Relaxed crystal structures

Ni3Be (I4/mmm), relaxed in r2SCAN:
{"group": "I4/mmm", "cell": {"a": 3.448, "c": 6.615}, "sites": [["Be", "2a", 0, 0, 0], ["Ni", "2b", 0, 0, 0.5], ["Ni", "4d", 0, 0.5, 0.25]]}

NbNi3 (P21/m), relaxed in r2SCAN:
{"group": "P2_1/m", "cell": {"a": 4.502, "b": 5.079, "c": 8.584, "beta": 100.83}, "sites": [["Nb", "2e", 0.2113, 0.25, 0.1276], ["Nb", "2e", 0.3867, 0.25, 0.6216], ["Ni", "2e", 0.7982, 0.25, 0.8735], ["Ni", "2e", 0.636, 0.25, 0.3761], ["Ni", "4f", 0.7057, -0.0014, 0.1231], ["Ni", "4f", 0.1145, -0.0026, 0.373]]}

NbNi3 (P63/mmc), relaxed in r2SCAN:
{"group": "P6_3/mmc", "cell": {"a": 5.092, "c": 4.287}, "sites": [["Nb", "2c", "1/3", "2/3", 0.25], ["Ni", "6h", 0.8375, 0.675, 0.25]]}

VNi3 (P21/m), relaxed in r2SCAN:
{"group": "P2_1/m", "cell": {"a": 4.337, "b": 4.927, "c": 8.273, "beta": 100.65}, "sites": [["V", "2e", 0.2113, 0.25, 0.127], ["V", "2e", 0.3845, 0.25, 0.6222], ["Ni", "2e", 0.7948, 0.25, 0.8734], ["Ni", "2e", 0.6199, 0.25, 0.3758], ["Ni", "4f", 0.7066, -0.0013, 0.1236], ["Ni", "4f", 0.118, -0.0015, 0.374]]}

VNi3 (Cmcm), relaxed in r2SCAN:
{"group": "Cmcm", "cell": {"a": 4.928, "b": 17.221, "c": 4.094}, "sites": [["V", "4c", 0, 0.0862, 0.25], ["V", "4c", 0, 0.3342, 0.25], ["Ni", "4c", 0, 0.5821, 0.25], ["Ni", "4c", 0, 0.8345, 0.25], ["Ni", "8g", 0.2498, 0.209, 0.25], ["Ni", "8g", 0.2495, 0.4591, 0.25]]}
